Relaxed structures from a DFT study of C on Si's site next to interstitial H in SiO2 (P3221)

They can include metastable forms and reference structures, such as a clean host or a free molecule. Learned potentials proposed many of the starting structures, and made any amorphous part.

A periodic cell (CHO96Si47, charge +1), relaxed in HSE06:
145
Lattice="-12.4556 4.3147 0 -2.4911 -12.9442 0 7.4733 4.3147 10.9336" pbc="T T T"
Si -3.628 -6.389 0.04
Si -6.165 -2.087 0.005
Si -1.151 -2.007 0.083
O -4.72 -10.457 0.627
O -7.076 -6.047 0.563
O -12.187 -6.144 0.726
O -2.187 -6.1 0.695
O -9.687 -1.803 0.666
O -4.736 -1.804 0.693
O -7.223 2.472 0.651
O 0.217 -1.668 0.912
O -2.234 -11.131 1.095
O -9.582 -6.55 1.121
O -12.162 -2.525 1.123
O -7.216 -2.546 1.143
O -4.655 -6.826 1.205
O -2.242 -2.512 1.15
O -4.715 1.845 1.151
O -9.713 1.947 1.211
Si -3.671 -10.873 1.772
Si -1.128 -6.556 1.821
Si -11.04 -6.493 1.794
Si -6.129 -6.525 1.779
Si -8.648 -2.244 1.817
Si -3.679 -2.246 1.828
Si -6.163 2.084 1.799
Si -11.121 2.119 1.934
O -11.311 -7.969 2.425
O -6.71 -7.877 2.437
O -1.621 -7.903 2.548
O -4.154 -3.605 2.541
O -1.671 0.735 2.532
H -10.5 -8.454 2.612
O -9.163 -3.562 2.581
O -6.607 0.745 2.569
O 0.901 -3.537 2.676
O -3.565 -9.673 2.844
O -6.072 -5.374 2.905
O -0.983 -5.374 2.908
O -3.559 -1.067 2.924
O -8.526 -1.033 2.879
O -6.141 3.324 2.852
O -11.042 -5.37 2.953
O 1.49 -1.046 3.179
Si -2.542 -8.694 3.601
Si -7.621 -8.566 3.564
Si -5.086 -4.33 3.638
Si -7.577 0.019 3.628
Si -2.622 0.033 3.631
Si -10.107 -4.275 3.677
Si -0.105 -4.295 3.703
C 1.985 -0.344 4.114
O -8.563 -7.485 4.297
O -8.528 1.156 4.305
O -11.06 -3.195 4.4
O -5.985 -3.233 4.4
O -1.074 -3.196 4.365
O 1.417 0.767 4.368
O -3.572 1.111 4.358
O -1.554 -9.605 4.518
O -3.399 -7.674 4.492
O -4.188 3.648 4.639
O -4.137 -5.121 4.672
O -1.669 -0.668 4.734
O -9.18 -4.981 4.796
O 0.783 -4.996 4.846
O -6.702 -0.707 4.763
O -9.471 3.596 4.825
Si 1.319 2.101 5.437
Si -3.734 2.314 5.418
Si -8.667 -6.357 5.451
Si -3.644 -6.421 5.479
Si 1.271 -6.371 5.535
Si -6.182 -2.058 5.483
Si -1.223 -2.029 5.467
Si -8.755 2.195 5.491
O -7.231 -6.124 6.133
O -2.32 2.603 6.137
O -2.256 -6.065 6.211
O -9.755 -1.791 6.222
O 0.212 -1.755 6.17
O -4.78 -1.735 6.208
O 2.721 2.335 6.152
O -7.386 2.636 6.189
O 0.158 1.739 6.472
O -4.862 1.925 6.507
O -4.743 -6.841 6.579
O 2.638 -2.623 6.561
O -7.259 -2.538 6.58
O -2.286 -2.486 6.578
O -7.219 6.07 6.572
O 0.208 -6.846 6.654
Si -1.252 2.061 7.214
Si -6.174 -6.576 7.265
Si -1.225 -6.567 7.342
Si -8.664 -2.26 7.315
Si -3.709 -2.253 7.296
Si 1.24 -2.28 7.303
Si 3.824 1.994 7.3
Si -6.253 2.165 7.279
O -1.786 0.684 7.843
O -4.19 -3.646 7.941
O -1.754 -7.926 8.025
O 3.307 -7.93 8.036
O 0.724 -3.631 7.983
O 3.359 0.643 8.036
O -6.708 0.786 7.973
O -4.165 5.004 7.971
O -6.067 -5.422 8.387
O 3.962 -5.407 8.411
O 1.464 -1.126 8.399
O -1.048 3.154 8.377
O 3.942 3.19 8.373
O -6.098 3.309 8.405
O -1.113 -5.432 8.478
O -3.553 -1.155 8.464
Si 2.364 -8.649 9.125
Si -5.1 -4.336 9.077
Si -0.157 -4.326 9.142
Si -7.556 0.01 9.115
Si -2.593 -0.007 9.055
Si 2.397 -0.038 9.141
Si -5.074 4.337 9.121
Si -0.165 4.271 9.134
O 1.381 -7.578 9.825
O -6.003 -3.238 9.825
O -3.517 1.061 9.817
O 1.451 1.071 9.821
O 3.953 -3.252 9.88
O -1.064 -3.215 9.866
O -1.144 5.309 9.901
O -5.889 5.471 9.921
O -1.508 -0.627 10.072
O -4.142 -5.061 10.154
O 0.83 -5.021 10.206
O -6.565 -0.698 10.176
O -4.134 3.576 10.183
O 0.797 3.578 10.226
O 3.321 -0.732 10.258
O 5.798 3.626 10.257
Si 1.305 -6.386 10.911
Si -6.126 -2.062 10.921
Si -1.068 -1.951 10.867
Si -3.642 2.232 10.913
Si -1.199 6.554 10.926

A periodic cell (CHO96Si47, charge -1), relaxed in HSE06:
145
Lattice="-12.4556 4.3147 0 -2.4911 -12.9442 0 7.4733 4.3147 10.9336" pbc="T T T"
Si -6.163 -10.753 0.011
Si -3.635 -6.391 0.009
Si -6.193 -2.086 0.047
Si -1.112 -2.009 0.12
Si -8.682 2.304 0.066
O -7.016 -6.003 0.493
O -12.178 -5.848 0.606
O -7.186 2.479 0.636
O -4.71 -10.507 0.653
O -2.185 -6.154 0.661
O -9.689 -1.798 0.695
O -4.768 -1.786 0.743
O -9.576 -6.171 0.99
O 0.219 -1.631 0.956
O -2.187 -11.076 1.113
O -12.166 -2.522 1.126
O -4.65 -6.863 1.174
O -7.24 -2.564 1.183
O -2.256 -2.475 1.155
O -4.719 1.761 1.157
O -9.725 2.006 1.261
Si -11.049 -6.523 1.615
Si -6.126 -6.519 1.732
Si -3.629 -10.874 1.791
O -11.277 -8.03 1.816
Si -1.14 -6.577 1.815
Si -6.17 2.058 1.804
Si -8.68 -2.267 1.861
Si -3.677 -2.203 1.854
Si -11.124 2.174 2.038
O -6.759 -7.846 2.383
O -6.67 0.711 2.533
O -1.632 -7.913 2.556
O -9.228 -3.585 2.591
O -4.128 -3.566 2.58
O -11.587 0.704 2.554
O -1.608 0.73 2.559
O -3.581 -9.66 2.852
O -11.057 -5.513 2.938
O -6.034 -5.367 2.859
O -1.039 -5.382 2.891
O -8.554 -1.072 2.936
O -3.545 -1.014 2.937
O -6.047 3.23 2.897
H -9.741 4.597 3.159
O 1.383 -1.25 3.4
Si -7.628 -8.562 3.538
Si -2.535 -8.711 3.626
Si -10.182 -4.376 3.637
Si -5.079 -4.327 3.632
Si -0.093 -4.314 3.641
Si -7.615 0.026 3.641
Si -2.573 0.052 3.663
C 2.141 -0.208 3.949
O -8.552 -7.489 4.289
O -1.025 -3.207 4.347
O -8.541 1.138 4.345
O -11.155 -3.3 4.367
O -6.003 -3.251 4.393
O -3.491 1.164 4.385
O -1.569 -9.618 4.538
O -3.394 -7.668 4.505
O 1.255 0.657 4.589
O -4.134 3.719 4.612
O -4.145 -5.126 4.672
O -6.682 -0.705 4.737
O 0.772 -5.071 4.773
O -9.22 -5 4.789
O -1.671 -0.693 4.768
O -9.414 3.625 4.903
Si -8.694 -6.372 5.436
Si 1.295 2.035 5.433
Si -3.693 2.396 5.41
Si 1.219 -6.451 5.476
Si -3.662 -6.424 5.491
Si -6.187 -2.055 5.461
Si -1.188 -2.06 5.467
Si -8.783 2.265 5.475
O -7.263 -6.108 6.134
O 2.709 2.346 6.148
O -2.294 2.759 6.124
O -9.795 -1.897 6.152
O -4.783 -1.74 6.18
O -7.37 2.62 6.182
O -2.292 -6.061 6.252
O 0.183 -1.82 6.267
O -2.307 -2.553 6.52
O -4.824 1.997 6.496
O 0.161 -6.876 6.626
O -4.78 -6.821 6.581
O 2.678 -2.656 6.597
O -7.27 -2.525 6.555
O 0.168 1.891 6.582
O -7.225 6.047 6.57
Si -1.27 2.178 7.228
Si -6.207 -6.54 7.273
Si -8.689 -2.251 7.265
Si -3.703 -2.266 7.259
Si 1.293 -2.293 7.333
Si 3.808 2.002 7.274
Si -6.24 2.188 7.251
Si -1.241 -6.566 7.364
O -1.906 0.802 7.752
O -4.215 -3.634 7.923
O -6.654 0.796 7.958
O -4.183 5.045 7.996
O -1.788 -7.891 8.098
O 3.344 -7.894 8.066
O 0.808 -3.631 8.076
O 3.371 0.686 8.087
O 3.9 -5.323 8.281
O 3.969 3.218 8.329
O -6.106 -5.369 8.376
O -3.518 -1.152 8.405
O 1.505 -1.115 8.413
O -6.103 3.326 8.395
O -1.069 -5.412 8.467
O -1.127 3.217 8.452
Si -7.599 0.044 9.037
Si -2.547 -0.005 8.983
Si 2.395 -8.66 9.117
Si -5.106 -4.314 9.085
Si -5.065 4.32 9.133
Si -0.121 -4.333 9.185
Si 2.403 -0.015 9.165
Si -0.209 4.309 9.209
O 1.405 -7.613 9.841
O 3.915 -3.193 9.784
O -1.306 -0.635 9.788
O -5.974 -3.203 9.85
O -1.041 -3.245 9.922
O -3.444 0.963 9.898
O 1.448 1.079 9.863
O -1.168 5.327 10.001
O -5.849 5.416 10.009
O -4.128 -5.083 10.088
O -6.693 -0.703 10.125
O -4.102 3.488 10.113
O 5.834 3.585 10.223
O 0.835 -5.069 10.252
O 3.325 -0.694 10.299
O 0.767 3.574 10.265
Si -1.017 -1.873 10.781
Si -6.099 -1.987 10.913
Si -3.622 2.187 10.923

A periodic cell (CHO96Si47, charge +1), relaxed in DD-r2SCAN (41.7% exact exchange):
145
Lattice="-12.2604 4.2471 0 -2.4521 -12.7414 0 7.3562 4.2471 10.7833" pbc="T T T"
Si -3.569 -6.258 0.033
Si -1.126 -1.938 0.077
O -6.944 -5.949 0.531
O -4.613 -10.29 0.567
O -2.118 -5.997 0.645
O -9.496 -1.777 0.617
O -4.621 -1.775 0.64
O -7.071 2.45 0.605
O -11.96 -6.061 0.685
O -12.004 2.627 0.857
O -2.168 -10.961 1.114
O -9.399 -6.49 1.147
O -11.934 -2.488 1.138
O -4.554 -6.713 1.21
O -7.064 -2.509 1.152
O -2.165 -2.469 1.168
O -4.604 1.809 1.156
O -9.519 1.909 1.216
Si -3.62 -10.732 1.736
Si -1.108 -6.477 1.789
Si -10.862 -6.437 1.778
Si -6.032 -6.447 1.752
Si -8.507 -2.241 1.785
Si -3.616 -2.238 1.797
Si -6.058 2.025 1.767
Si -10.933 2.078 1.899
O -11.153 -7.913 2.367
O -6.624 -7.8 2.361
O -1.686 0.67 2.441
O -1.635 -7.828 2.455
O -9.051 -3.564 2.492
O -4.119 -3.601 2.453
O -6.541 0.683 2.477
O 0.851 -3.509 2.589
H -7.909 4.333 2.563
O -3.556 -9.572 2.836
O -6.008 -5.337 2.903
O -1.001 -5.335 2.906
O -8.424 -1.073 2.882
O -3.541 -1.103 2.924
O -6.061 3.221 2.851
O -10.892 -5.35 2.953
O 1.456 -1.067 3.166
Si -2.546 -8.561 3.539
Si -7.523 -8.436 3.514
Si -5.041 -4.26 3.582
Si -9.977 -4.221 3.622
Si -0.133 -4.228 3.644
Si -7.491 0.014 3.572
Si -2.618 0.025 3.574
C 1.945 -0.328 4.06
O -8.452 -7.333 4.199
O -8.426 1.171 4.204
O -10.912 -3.115 4.298
O -5.926 -3.131 4.283
O -1.085 -3.112 4.272
O 1.384 0.782 4.273
O -3.549 1.132 4.251
O -3.391 -7.501 4.372
O -1.568 -9.416 4.493
O -4.137 3.636 4.618
O -4.103 -4.982 4.656
O -6.617 -0.644 4.732
O -1.668 -0.617 4.696
O -9.054 -4.867 4.762
O 0.759 -4.879 4.797
O -9.329 3.573 4.783
Si -3.658 2.297 5.342
Si -3.577 -6.291 5.4
Si -8.515 -6.239 5.372
Si 1.27 -6.249 5.447
Si -6.069 -1.996 5.399
Si -1.191 -1.973 5.39
Si 1.316 2.083 5.359
Si -8.602 2.181 5.407
O -7.067 -6.029 6.006
O 0.26 -1.722 6.037
O 2.732 2.308 6.02
O -2.226 2.544 6.011
O -2.165 -5.972 6.075
O -9.547 -1.762 6.084
O -4.648 -1.703 6.07
O -7.219 2.595 6.063
O 0.214 1.694 6.429
O -4.616 -6.73 6.534
O 2.647 -2.577 6.506
O -7.088 -2.492 6.526
O -2.196 -2.439 6.534
O -4.731 1.892 6.46
O -7.054 5.971 6.516
O 0.258 -6.729 6.594
Si -1.211 1.997 7.118
Si -6.062 -6.493 7.165
Si -1.188 -6.483 7.232
Si 1.231 -2.265 7.195
Si -8.511 -2.244 7.207
Si -3.636 -2.231 7.192
Si 3.779 1.94 7.193
Si -6.139 2.112 7.179
O -1.768 0.629 7.715
O -4.15 -3.618 7.79
O 0.683 -3.616 7.822
O -6.621 0.735 7.829
O -4.118 4.887 7.827
O -1.74 -7.842 7.865
O 3.235 -7.845 7.878
O 3.275 0.588 7.873
O -6 -5.37 8.304
O 3.874 -5.359 8.329
O 1.404 -1.15 8.321
O -1.055 3.068 8.292
O 3.857 3.099 8.29
O -6.025 3.223 8.325
O -1.129 -5.38 8.388
O -3.53 -1.163 8.378
Si -5.051 -4.258 8.946
Si -2.592 0.003 8.936
Si 2.296 -8.506 8.99
Si -0.191 -4.249 9.005
Si -7.468 0.014 8.989
Si 2.325 -0.035 9.007
Si -0.184 4.209 8.998
Si -5.024 4.281 8.996
O 1.325 -7.408 9.633
O -5.946 -3.138 9.643
O -3.509 1.109 9.624
O 1.397 1.098 9.637
O 3.856 -3.152 9.699
O -1.078 -3.107 9.674
O -1.144 5.277 9.714
O -5.832 5.445 9.73
O -4.102 -4.926 10.049
O -1.548 -0.564 10.006
O 0.78 -4.891 10.099
O 3.242 -0.667 10.148
O -6.493 -0.639 10.081
O -4.101 3.585 10.099
O 0.763 3.569 10.118
O 5.672 3.627 10.155
Si 1.285 -6.258 10.747
Si -1.059 -1.899 10.725
Si -6.028 -2.008 10.771
Si -3.583 2.229 10.76
Si 1.295 2.217 10.78
Si -1.169 6.482 10.768

A periodic cell (CHO96Si47, charge -1), relaxed in DD-r2SCAN (41.7% exact exchange):
145
Lattice="-12.2604 4.2471 0 -2.4521 -12.7414 0 7.3562 4.2471 10.7833" pbc="T T T"
Si -6.054 -10.561 0.006
Si -3.562 -6.279 0.015
Si -6.079 -2.048 0.049
Si -1.085 -1.946 0.116
Si -8.523 2.296 0.065
O -6.863 -5.917 0.468
O -4.59 -10.344 0.601
O -2.102 -6.064 0.619
O -11.919 -5.771 0.565
O -9.487 -1.792 0.642
O -7.022 2.449 0.598
O -4.642 -1.768 0.695
O -11.991 2.649 0.897
O -2.102 -10.897 1.131
O -9.358 -6.168 1.06
O -4.534 -6.759 1.196
O -11.925 -2.49 1.161
O -7.079 -2.533 1.208
O -2.166 -2.446 1.183
O -4.597 1.713 1.168
O -9.522 1.962 1.271
Si -10.856 -6.476 1.601
O -11.126 -7.972 1.749
Si -6.017 -6.448 1.717
Si -3.557 -10.734 1.759
Si -1.108 -6.5 1.796
Si -8.532 -2.265 1.836
Si -3.601 -2.203 1.83
Si -6.054 1.993 1.776
Si -10.927 2.135 2.004
O -6.665 -7.774 2.321
O -1.63 -7.836 2.487
O -9.109 -3.582 2.517
O -4.084 -3.567 2.502
O -6.592 0.648 2.451
O -11.42 0.681 2.499
O -1.603 0.662 2.472
O -3.551 -9.564 2.852
O -10.903 -5.495 2.928
O -5.965 -5.334 2.868
O -1.042 -5.332 2.886
O -8.452 -1.101 2.932
O -3.509 -1.052 2.94
O -5.955 3.119 2.902
H -9.551 4.495 3.143
O 1.348 -1.227 3.354
Si -7.524 -8.441 3.496
Si -2.535 -8.57 3.581
Si -10.051 -4.33 3.587
Si -5.031 -4.257 3.587
Si -0.109 -4.245 3.593
Si -7.529 0.026 3.586
Si -2.547 0.041 3.608
C 2.094 -0.197 3.909
O -8.448 -7.354 4.199
O -8.438 1.166 4.238
O -11.007 -3.233 4.277
O -5.941 -3.142 4.28
O -1.033 -3.131 4.266
O -3.449 1.177 4.283
O -3.397 -7.487 4.381
O 1.214 0.711 4.46
O -1.589 -9.404 4.557
O -4.078 3.699 4.597
O -4.113 -4.98 4.676
O 0.755 -4.963 4.735
O -6.61 -0.642 4.715
O -1.646 -0.646 4.734
O -9.1 -4.904 4.754
O -9.347 3.578 4.924
Si -3.612 2.369 5.34
Si -8.545 -6.267 5.363
Si -3.596 -6.293 5.422
Si 1.221 -6.341 5.399
Si -6.073 -1.99 5.382
Si -1.142 -2.008 5.398
Si 1.284 2.027 5.372
Si -8.635 2.239 5.41
O -7.1 -6.023 6.007
O -9.584 -1.876 6.023
O -4.65 -1.7 6.045
O 2.716 2.306 6.03
O -2.199 2.693 6.016
O -2.198 -5.979 6.124
O 0.251 -1.802 6.142
O -7.205 2.585 6.056
O -4.7 1.951 6.444
O -4.652 -6.714 6.545
O -7.095 -2.483 6.509
O -2.211 -2.501 6.484
O -7.063 5.942 6.523
O 0.216 -6.771 6.577
O 2.707 -2.644 6.562
O 0.222 1.832 6.558
Si -1.23 2.102 7.145
Si -6.098 -6.464 7.175
Si -8.532 -2.251 7.165
Si 1.299 -2.307 7.237
Si -3.631 -2.246 7.156
Si 3.762 1.934 7.181
Si -6.127 2.126 7.15
Si -1.204 -6.497 7.265
O -1.883 0.73 7.624
O -4.185 -3.613 7.757
O -6.582 0.737 7.806
O -4.135 4.917 7.85
O -1.779 -7.826 7.94
O 3.273 -7.838 7.901
O 0.775 -3.652 7.91
O 3.286 0.611 7.932
O 3.82 -5.304 8.224
O -6.048 -5.322 8.294
O -3.491 -1.174 8.333
O 3.88 3.109 8.268
O -6.022 3.223 8.32
O -1.084 -5.383 8.399
O 1.457 -1.172 8.354
O -1.137 3.114 8.381
Si -5.052 -4.246 8.947
Si -7.502 0.034 8.918
Si -2.556 0.002 8.874
Si 2.328 -8.526 8.99
Si 2.34 -0.037 9.044
Si -5.015 4.26 9.012
Si -0.148 -4.273 9.055
Si -0.225 4.229 9.084
O 1.357 -7.435 9.645
O 3.829 -3.118 9.626
O -5.899 -3.113 9.676
O -1.039 -3.131 9.714
O -3.466 1.022 9.691
O 1.4 1.075 9.7
O -1.356 -0.553 9.766
O -1.157 5.278 9.835
O -5.803 5.398 9.803
O -4.069 -4.966 9.958
O -6.586 -0.643 10.029
O -4.072 3.511 10.056
O 5.703 3.592 10.142
O 0.79 -4.939 10.165
O 3.265 -0.653 10.195
O 0.746 3.542 10.157
Si -0.989 -1.83 10.653
Si -5.977 -1.934 10.764
Si -3.563 2.185 10.777

A periodic cell (CHO96Si47, charge +1), relaxed in r2SCAN:
145
Lattice="-12.2978 4.2601 0 -2.4596 -12.7802 0 7.3787 4.2601 10.8319" pbc="T T T"
Si -3.576 -6.264 0.029
Si -1.124 -1.934 0.074
O -4.597 -10.313 0.548
O -6.942 -5.959 0.517
O -2.099 -6.006 0.622
O -9.499 -1.775 0.598
O -4.606 -1.77 0.618
O -7.062 2.472 0.585
O -11.967 -6.067 0.661
O -12.01 2.648 0.833
O -2.144 -11 1.152
O -4.544 -6.742 1.234
O -9.398 -6.529 1.178
O -11.946 -2.504 1.169
O -7.058 -2.524 1.176
O -2.143 -2.486 1.195
O -4.59 1.803 1.184
O -9.516 1.899 1.241
Si -3.625 -10.777 1.747
Si -10.888 -6.474 1.784
Si -6.045 -6.477 1.761
Si -1.111 -6.508 1.796
Si -8.526 -2.262 1.793
Si -3.619 -2.256 1.803
Si -6.068 2.02 1.774
Si -10.958 2.072 1.902
O -11.207 -7.97 2.35
O -6.645 -7.854 2.351
O -1.651 -7.883 2.438
O -4.136 -3.642 2.438
O -1.693 0.637 2.428
O -9.078 -3.611 2.477
O -6.568 0.653 2.46
O 0.845 -3.549 2.57
H -7.945 4.314 2.565
O -3.598 -9.624 2.878
O -6.046 -5.374 2.941
O -1.036 -5.372 2.943
O -8.473 -1.101 2.921
O -6.096 3.21 2.89
O -10.945 -5.392 2.985
O -3.575 -1.127 2.96
O 1.444 -1.091 3.197
Si -7.553 -8.462 3.533
Si -2.576 -8.583 3.556
Si -5.07 -4.268 3.598
Si -10.017 -4.239 3.634
Si -7.527 0.012 3.586
Si -2.638 0.022 3.59
Si -0.149 -4.242 3.658
C 1.942 -0.32 4.081
O -8.497 -7.338 4.2
O -8.476 1.192 4.196
O -3.581 1.154 4.243
O -10.966 -3.109 4.288
O -5.973 -3.114 4.271
O -1.111 -3.105 4.269
O 1.366 0.806 4.271
O -3.437 -7.493 4.36
O -1.585 -9.409 4.546
O -4.123 -4.953 4.711
O -1.681 -0.592 4.744
O -4.149 3.678 4.668
O -9.085 -4.856 4.806
O 0.758 -4.868 4.835
O -6.642 -0.611 4.778
O -9.355 3.615 4.825
Si -3.584 -6.29 5.426
Si -8.532 -6.248 5.399
Si -6.082 -1.987 5.421
Si -1.192 -1.972 5.418
Si 1.327 2.104 5.392
Si -8.619 2.196 5.428
Si -3.658 2.312 5.367
Si 1.282 -6.26 5.465
O -7.059 -6.034 6.014
O 0.283 -1.721 6.048
O 2.772 2.334 6.024
O -2.199 2.556 6.016
O -2.141 -5.98 6.076
O -9.547 -1.759 6.081
O -4.633 -1.698 6.071
O -7.211 2.612 6.065
O 0.247 1.683 6.493
O -4.714 1.881 6.514
O -4.601 -6.754 6.593
O 0.289 -6.762 6.64
O 2.683 -2.591 6.556
O -7.08 -2.507 6.578
O -2.178 -2.464 6.589
O -7.045 5.98 6.572
Si -6.074 -6.521 7.201
Si -8.531 -2.261 7.236
Si 1.241 -2.284 7.229
Si -3.644 -2.248 7.225
Si 3.798 1.937 7.227
Si -1.207 1.989 7.157
Si -6.148 2.104 7.21
Si -1.182 -6.514 7.26
O -1.78 0.602 7.735
O -4.175 -3.654 7.804
O 0.687 -3.659 7.835
O -6.646 0.706 7.839
O -4.132 4.872 7.84
O -1.746 -7.898 7.868
O 3.24 -7.899 7.886
O 3.278 0.56 7.881
O -6.043 -5.406 8.371
O -1.15 -5.418 8.445
O 3.858 -5.394 8.388
O -3.565 -1.183 8.437
O 1.385 -1.173 8.385
O -1.08 3.06 8.356
O 3.846 3.089 8.355
O -6.061 3.211 8.384
Si 2.293 -8.531 9.031
Si -5.083 -4.269 8.99
Si -0.2 -4.264 9.044
Si -7.507 0.014 9.028
Si -2.617 0.002 8.981
Si 2.32 -0.033 9.046
Si -0.192 4.224 9.036
Si -5.05 4.294 9.037
O -3.549 1.133 9.646
O 1.309 -7.412 9.654
O -5.995 -3.128 9.667
O -1.102 -3.098 9.691
O 3.84 -3.139 9.713
O 1.379 1.123 9.654
O -1.164 5.317 9.731
O -5.878 5.481 9.744
O -4.119 -4.906 10.119
O -1.566 -0.539 10.081
O 0.78 -4.877 10.169
O -6.523 -0.611 10.151
O 3.249 -0.634 10.216
O -4.118 3.629 10.174
O 0.766 3.614 10.184
O 5.686 3.67 10.223
Si 1.297 -6.267 10.797
Si -6.043 -2.001 10.822
Si -1.057 -1.899 10.775
Si -3.59 2.247 10.812
Si 1.307 2.237 10.826
Si -1.163 6.517 10.814

A periodic cell (CHO96Si47, charge -1), relaxed in r2SCAN:
145
Lattice="-12.2978 4.2601 0 -2.4596 -12.7802 0 7.3787 4.2601 10.8319" pbc="T T T"
Si -6.064 -10.577 0.002
Si -3.567 -6.287 0.017
Si -6.088 -2.044 0.041
Si -1.087 -1.938 0.108
Si -8.539 2.315 0.062
O -6.862 -5.932 0.458
O -11.918 -5.786 0.547
O -4.576 -10.363 0.579
O -2.083 -6.071 0.601
O -9.491 -1.788 0.619
O -7.018 2.469 0.582
O -4.625 -1.766 0.667
O -12.001 2.67 0.867
O -9.35 -6.236 1.117
O -2.077 -10.935 1.167
O -4.524 -6.784 1.226
O -11.936 -2.503 1.192
O -7.074 -2.545 1.227
O -2.144 -2.472 1.207
O -4.583 1.71 1.19
O -9.526 1.949 1.289
Si -10.883 -6.522 1.618
Si -6.031 -6.479 1.731
Si -3.561 -10.778 1.768
O -11.174 -8.032 1.753
Si -1.108 -6.53 1.806
Si -8.552 -2.28 1.838
Si -3.605 -2.226 1.832
Si -6.062 1.988 1.784
Si -10.956 2.135 2.004
O -6.682 -7.831 2.316
O -6.613 0.619 2.436
O -1.641 -7.892 2.472
O -9.136 -3.62 2.501
O -4.105 -3.612 2.482
O -1.611 0.63 2.457
O -11.469 0.665 2.484
O -3.588 -9.615 2.891
O -6.01 -5.371 2.91
O -1.072 -5.369 2.926
O -5.987 3.106 2.943
O -10.956 -5.532 2.959
O -8.501 -1.12 2.963
O -3.541 -1.08 2.971
H -9.572 4.493 3.148
O 1.331 -1.246 3.379
Si -7.552 -8.471 3.518
Si -2.562 -8.592 3.599
Si -10.089 -4.346 3.599
Si -5.063 -4.265 3.603
Si -0.124 -4.256 3.609
Si -7.565 0.029 3.598
Si -2.567 0.036 3.62
C 2.091 -0.192 3.925
O -8.495 -7.365 4.201
O -8.486 1.195 4.225
O -11.055 -3.225 4.275
O -5.985 -3.123 4.269
O -1.067 -3.128 4.268
O -3.484 1.193 4.271
O -3.442 -7.478 4.365
O 1.192 0.743 4.446
O -1.608 -9.391 4.619
O -4.09 3.736 4.648
O -4.134 -4.951 4.729
O -9.127 -4.894 4.792
O 0.76 -4.946 4.774
O -6.64 -0.607 4.762
O -1.658 -0.622 4.778
O -9.399 3.612 4.984
Si -8.561 -6.276 5.388
Si -3.601 -6.292 5.445
Si 1.237 -6.347 5.421
Si -6.086 -1.978 5.406
Si -1.144 -2.006 5.426
Si 1.295 2.047 5.402
Si -8.658 2.254 5.433
Si -3.614 2.377 5.365
O -7.089 -6.031 6.01
O -9.58 -1.867 6.026
O -4.635 -1.685 6.046
O 2.755 2.326 6.033
O -2.173 2.689 6.024
O -2.171 -5.984 6.121
O 0.277 -1.799 6.148
O -7.204 2.603 6.063
O -2.192 -2.517 6.545
O -4.688 1.935 6.496
O 0.25 -6.798 6.627
O -4.633 -6.739 6.603
O 2.743 -2.673 6.608
O -7.084 -2.496 6.563
O 0.258 1.819 6.625
O -7.053 5.957 6.578
Si -6.108 -6.494 7.208
Si -8.549 -2.269 7.199
Si -3.64 -2.256 7.19
Si 3.781 1.931 7.214
Si -6.14 2.117 7.183
Si -1.223 2.086 7.185
Si -1.198 -6.527 7.292
Si 1.31 -2.331 7.265
O -1.882 0.695 7.65
O -4.216 -3.642 7.764
O -6.61 0.707 7.821
O -1.788 -7.881 7.938
O 0.772 -3.7 7.916
O -9.018 -3.638 7.906
O 3.295 0.58 7.94
O -4.147 4.899 7.858
O 3.811 -5.347 8.296
O 3.863 3.1 8.333
O -6.091 -5.358 8.357
O -3.529 -1.191 8.397
O 1.441 -1.2 8.414
O -1.162 3.103 8.44
O -6.056 3.21 8.379
O -1.111 -5.42 8.46
Si -2.587 0.007 8.926
Si 2.319 -8.548 9.029
Si -5.083 -4.257 8.985
Si -7.536 0.03 8.967
Si -5.044 4.278 9.049
Si -0.161 -4.285 9.092
Si 2.338 -0.041 9.081
Si -0.232 4.241 9.116
O 1.34 -7.426 9.656
O -5.946 -3.107 9.701
O -1.064 -3.116 9.725
O 3.816 -3.113 9.654
O -3.519 1.064 9.7
O 1.383 1.092 9.715
O -5.856 5.446 9.801
O -1.393 -0.519 9.87
O -1.174 5.313 9.852
O -4.074 -4.947 10.014
O -6.604 -0.613 10.106
O -4.096 3.572 10.142
O 0.788 -4.918 10.235
O 0.755 3.582 10.213
O 5.705 3.642 10.217
O 3.275 -0.627 10.259
Si -0.992 -1.834 10.715
Si -5.984 -1.931 10.819
Si -3.575 2.213 10.827
